Relaxed structures: Im-3m Fe(100) on Pnma SrZrO3(010)

4 cells of Fe(100) on 1 of SrZrO3(010), with [010] along [001]; the film is strained by +2.0% and +1.3% in the plane and −1.8% along its normal. The learned potential PET-MAD placed the film on the substrate, for up to three pairs of terminations. DFT then relaxed up to 6 Å on each side of the interface, with the rest of the substrate held and the rest of the film rigid, and the same atoms of each slab alone.

The interface (Fe36O30Sr10Zr10), relaxed in r2SCAN+rVV10:
86
Lattice="5.782 0 0 0 5.8258 0 0 0 44.8" pbc="T T F"
O 3.272 2.736 6.592
O 5.402 5.648 6.591
Sr 3.007 0.238 6.736
Sr 5.671 3.154 6.741
O 1.163 1.737 8.338
O 1.73 4.651 8.337
Zr 0.014 0.02 8.592
Zr 2.879 2.931 8.592
O 4.058 1.171 8.893
O 4.616 4.085 8.894
O 0.414 0.118 10.689
Sr 5.761 2.729 10.703
O 2.478 3.032 10.689
Sr 2.914 5.641 10.702
O 4.118 1.238 12.414
O 4.555 4.151 12.414
Zr 0 0 12.727
Zr 2.891 2.913 12.727
O 1.227 1.675 13.04
O 1.664 4.588 13.04
Sr 2.855 0.178 14.778
O 3.312 2.806 14.778
Sr 0.036 3.091 14.778
O 5.361 5.718 14.778
O 1.227 1.675 16.516
O 1.664 4.588 16.516
Zr 0 0 16.828
Zr 2.891 2.913 16.828
O 4.118 1.238 17.141
O 4.555 4.151 17.141
O 0.42 0.107 18.879
Sr 5.746 2.735 18.879
O 2.47 3.02 18.879
Sr 2.927 5.648 18.879
O 4.1 1.222 20.643
O 4.572 4.135 20.643
Zr 2.877 2.905 20.927
Zr 0.013 5.818 20.927
O 1.192 1.71 21.231
O 1.699 4.624 21.231
Sr 2.892 0.131 23.03
O 3.242 2.836 22.971
Sr 5.779 3.043 23.03
O 5.43 5.749 22.971
O 1.358 1.552 24.834
O 1.531 4.464 24.835
Zr 5.776 0.022 25.022
Zr 2.895 2.934 25.022
O 4.212 1.342 25.135
O 4.46 4.255 25.134
Fe 1.422 1.488 26.975
Fe 1.466 4.401 26.975
Fe 4.319 1.448 27.072
Fe 4.353 4.361 27.072
Fe 0.023 0.005 28.335
Fe 2.865 2.917 28.335
Fe 2.884 0.004 28.42
Fe 0.004 2.917 28.42
Fe 1.444 1.462 29.788
Fe 4.333 1.46 29.781
Fe 1.445 4.375 29.788
Fe 4.338 4.373 29.781
Fe 2.889 0.004 31.195
Fe 5.781 0.004 31.19
Fe 2.889 2.917 31.19
Fe 5.781 2.917 31.195
Fe 1.444 1.46 32.581
Fe 4.335 1.46 32.581
Fe 1.444 4.373 32.581
Fe 4.335 4.373 32.581
Fe 2.89 0.004 33.983
Fe 5.781 0.004 33.983
Fe 2.89 2.917 33.983
Fe 5.781 2.917 33.983
Fe 1.444 1.46 35.385
Fe 4.335 1.46 35.385
Fe 1.444 4.373 35.385
Fe 4.335 4.373 35.385
Fe 2.89 0.004 36.786
Fe 5.781 0.004 36.786
Fe 2.89 2.917 36.786
Fe 5.781 2.917 36.786
Fe 1.444 1.46 38.188
Fe 4.335 1.46 38.188
Fe 1.444 4.373 38.188
Fe 4.335 4.373 38.188

The strained slab of Im-3m Fe(100) alone (Fe36), relaxed in r2SCAN+rVV10:
36
Lattice="5.782 0 0 0 5.8258 0 0 0 25.6" pbc="T T F"
Fe 1.444 1.462 7.258
Fe 4.335 1.462 7.258
Fe 1.444 4.375 7.258
Fe 4.335 4.375 7.258
Fe 2.89 0.005 8.563
Fe 5.781 0.005 8.563
Fe 2.89 2.918 8.563
Fe 5.781 2.918 8.563
Fe 1.444 1.462 9.999
Fe 4.335 1.462 9.999
Fe 1.444 4.375 9.999
Fe 4.335 4.375 9.999
Fe 2.89 0.006 11.397
Fe 5.781 0.006 11.397
Fe 2.89 2.918 11.397
Fe 5.781 2.918 11.397
Fe 1.444 1.462 12.8
Fe 4.335 1.462 12.8
Fe 1.444 4.375 12.8
Fe 4.335 4.375 12.8
Fe 2.89 0.005 14.202
Fe 5.781 0.005 14.202
Fe 2.89 2.918 14.202
Fe 5.781 2.918 14.202
Fe 1.444 1.462 15.603
Fe 4.335 1.462 15.603
Fe 1.444 4.375 15.603
Fe 4.335 4.375 15.603
Fe 2.89 0.005 17.005
Fe 5.781 0.005 17.005
Fe 2.89 2.918 17.005
Fe 5.781 2.918 17.005
Fe 1.444 1.462 18.407
Fe 4.335 1.462 18.407
Fe 1.444 4.375 18.407
Fe 4.335 4.375 18.407
